Relaxed crystal structures

Ba2Sc2O5 (Pbam), relaxed in HSE06:
{"group": "Pbam", "cell": {"a": 5.966, "b": 11.798, "c": 3.985}, "sites": [["Ba", "4g", 0.2367, 0.1255, 0], ["Sc", "4h", 0.2347, 0.8669, 0.5], ["O", "2b", 0, 0, 0.5], ["O", "4g", 0.1937, 0.4015, 0], ["O", "4h", 0.0188, 0.7416, 0.5]]}

Ba2Sc2O5 (Ima2), relaxed in HSE06:
{"group": "Ima2", "cell": {"a": 16.263, "b": 6.06, "c": 5.928}, "sites": [["Ba", "8c", 0.1087, 0.4846, 0], ["Sc", "4a", 0, 0, 0.0031], ["Sc", "4b", 0.25, 0.9308, 0.9711], ["O", "8c", 0.9924, 0.253, 0.2513], ["O", "8c", 0.1377, 0.0496, 0.0145], ["O", "4b", 0.25, 0.8451, 0.6497]]}

BaY2ZnO5 (Pnma), relaxed in HSE06:
{"group": "Pnma", "cell": {"a": 12.308, "b": 5.697, "c": 7.078}, "sites": [["Ba", "4c", 0.1009, 0.25, 0.0771], ["Y", "4c", 0.2081, 0.25, 0.6192], ["Y", "4c", 0.4258, 0.25, 0.8989], ["Zn", "4c", 0.35, 0.25, 0.3087], ["O", "4c", 0.3998, 0.25, 0.5739], ["O", "8d", 0.0662, 0.5024, 0.664], ["O", "8d", 0.2249, 0.4987, 0.3575]]}

BaY2ZnO5 (Pnma), relaxed in r2SCAN:
{"group": "Pnma", "cell": {"a": 12.328, "b": 5.709, "c": 7.073}, "sites": [["Ba", "4c", 0.1004, 0.25, 0.0769], ["Y", "4c", 0.2079, 0.25, 0.6198], ["Y", "4c", 0.4255, 0.25, 0.8994], ["Zn", "4c", 0.3497, 0.25, 0.3087], ["O", "4c", 0.3993, 0.25, 0.5738], ["O", "8d", 0.0657, 0.5029, 0.6659], ["O", "8d", 0.2249, 0.4984, 0.358]]}
